Relaxed surfaces of Nb6LiMgScO11 (P21/m)

Miller indices refer to the conventional cell with roughly a = 10.5 Å, b = 6.1 Å, c = 7.6 Å, beta = 90.0°. A slab's termination, or an adsorbate's site, needn't be the most stable one. Unless it was free, the lattice is the bulk crystal's, which may come from another functional.

A (100) slab (2 Li, 2 Mg, 12 Nb, 22 O and 2 Sc atoms), relaxed in RPBE:
40
Lattice="6.1336 0 0 0 7.6794 0 0 0 25.5149" pbc="T T F"
O 3.298 0.036 7.517
Nb 4.477 6.525 8.491
O 1.494 2.304 8.557
O 4.645 2.491 8.561
Li 1.479 4.215 8.61
Nb 3.189 1.17 9.153
O 3.154 5.221 9.279
O 6.009 5.208 9.255
Nb 6.099 1.276 9.401
O 1.531 0.005 10.121
Sc 4.581 3.86 10.062
Nb 6.02 6.541 10.879
Nb 3.172 6.558 10.909
O 3.182 2.539 10.964
O 5.999 2.508 11.022
Nb 4.548 1.14 11.771
O 4.605 5.209 11.754
Mg 1.563 3.288 11.893
O 1.531 5.309 11.852
O 3.031 0.012 12.75
O 6.098 7.677 12.764
Mg 4.629 4.401 13.622
O 4.598 2.38 13.663
Nb 1.482 6.549 13.743
O 1.539 2.48 13.761
O 2.932 5.181 14.493
Nb 0.105 1.131 14.606
Nb 2.954 1.148 14.635
O 0.115 5.149 14.551
O 4.598 0.005 15.394
Sc 1.514 3.829 15.453
Nb 3.032 6.413 16.114
O 0.087 2.467 16.236
O 2.942 2.481 16.26
Nb 0.122 6.519 16.362
Li 4.546 3.474 16.905
Nb 1.41 1.164 17.024
O 1.578 5.198 16.954
O 4.561 5.385 16.958
O 0.232 7.653 17.997

A (100) slab with C added as an adsorbate (1 C, 2 Li, 2 Mg, 12 Nb, 22 O and 2 Sc atoms), relaxed in RPBE with the first 29 atoms held:
41
Lattice="6.1336 0 0 0 7.6794 0 0 0 25.5149" pbc="T T F"
O 3.298 0.036 6.267
Nb 4.477 6.525 7.241
O 1.494 2.304 7.307
O 4.645 2.491 7.311
Li 1.479 4.215 7.36
Nb 3.189 1.17 7.903
O 3.154 5.221 8.029
O 6.009 5.208 8.005
Nb 6.099 1.276 8.151
Sc 4.581 3.86 8.812
O 1.531 0.005 8.871
Nb 6.02 6.541 9.629
O 3.182 2.539 9.714
Nb 3.172 6.558 9.659
O 5.999 2.508 9.772
Nb 4.548 1.14 10.521
O 4.605 5.209 10.504
Mg 1.563 3.288 10.643
O 1.531 5.309 10.602
O 3.031 0.012 11.5
O 6.098 7.677 11.514
O 4.598 2.38 12.413
Mg 4.629 4.401 12.372
O 1.539 2.48 12.511
Nb 1.482 6.549 12.493
O 2.932 5.181 13.243
O 0.115 5.149 13.301
Nb 0.105 1.131 13.356
Nb 2.954 1.148 13.385
O 4.648 7.538 13.867
Sc 1.501 3.865 14.211
O 6.125 2.565 14.926
Nb 2.983 6.592 15.001
Nb 6.132 6.506 15.078
O 3.034 2.318 15.245
C 3.024 0.906 15.61
Li 4.601 3.519 15.727
O 1.514 5.25 15.685
O 4.449 5.375 15.668
Nb 1.026 1.125 15.973
O 5.939 7.59 16.766

A (100) slab with C added as an adsorbate (1 C, 2 Li, 2 Mg, 12 Nb, 22 O and 2 Sc atoms), relaxed in RPBE with the first 29 atoms held:
41
Lattice="6.1336 0 0 0 7.6794 0 0 0 25.5149" pbc="T T F"
O 3.298 0.036 6.267
Nb 4.477 6.525 7.241
O 1.494 2.304 7.307
O 4.645 2.491 7.311
Li 1.479 4.215 7.36
Nb 3.189 1.17 7.903
O 3.154 5.221 8.029
O 6.009 5.208 8.005
Nb 6.099 1.276 8.151
Sc 4.581 3.86 8.812
O 1.531 0.005 8.871
Nb 6.02 6.541 9.629
O 3.182 2.539 9.714
Nb 3.172 6.558 9.659
O 5.999 2.508 9.772
Nb 4.548 1.14 10.521
O 4.605 5.209 10.504
Mg 1.563 3.288 10.643
O 1.531 5.309 10.602
O 3.031 0.012 11.5
O 6.098 7.677 11.514
O 4.598 2.38 12.413
Mg 4.629 4.401 12.372
O 1.539 2.48 12.511
Nb 1.482 6.549 12.493
O 2.932 5.181 13.243
O 0.115 5.149 13.301
Nb 0.105 1.131 13.356
Nb 2.954 1.148 13.385
O 4.615 7.653 13.94
Sc 1.536 3.841 14.231
Nb 3.137 6.475 14.836
O 0.124 2.506 14.938
O 2.839 2.44 15.045
Nb 6.113 6.55 15.084
Li 4.563 3.325 15.624
O 4.607 5.271 15.599
Nb 1.316 1.027 15.916
O 1.552 5.349 15.986
C 1.801 6.714 16.348
O 5.65 0.359 16.386

A (100) slab with C added as an adsorbate (1 C, 2 Li, 2 Mg, 12 Nb, 22 O and 2 Sc atoms, net moment 1.9 μB), relaxed in RPBE with the first 29 atoms held:
41
Lattice="6.1336 0 0 0 7.6794 0 0 0 25.5149" pbc="T T F"
O 3.298 0.036 6.267
Nb 4.477 6.525 7.241
O 1.494 2.304 7.307
O 4.645 2.491 7.311
Li 1.479 4.215 7.36
Nb 3.189 1.17 7.903
O 3.154 5.221 8.029
O 6.009 5.208 8.005
Nb 6.099 1.276 8.151
Sc 4.581 3.86 8.812
O 1.531 0.005 8.871
Nb 6.02 6.541 9.629
O 3.182 2.539 9.714
Nb 3.172 6.558 9.659
O 5.999 2.508 9.772
Nb 4.548 1.14 10.521
O 4.605 5.209 10.504
Mg 1.563 3.288 10.643
O 1.531 5.309 10.602
O 3.031 0.012 11.5
O 6.098 7.677 11.514
O 4.598 2.38 12.413
Mg 4.629 4.401 12.372
O 1.539 2.48 12.511
Nb 1.482 6.549 12.493
O 2.932 5.181 13.243
O 0.115 5.149 13.301
Nb 0.105 1.131 13.356
Nb 2.954 1.148 13.385
O 4.591 0.017 14.148
Sc 1.527 3.822 14.237
Nb 2.906 6.542 14.944
O 0.112 2.431 14.969
O 2.947 2.462 15.002
Nb 0.078 6.565 15.086
O 1.48 5.241 15.705
Nb 1.52 1.099 15.857
Li 4.676 1.621 15.93
O 5.999 0.14 16.578
C 2.819 7.613 17.114
O 3.323 7.009 18.01
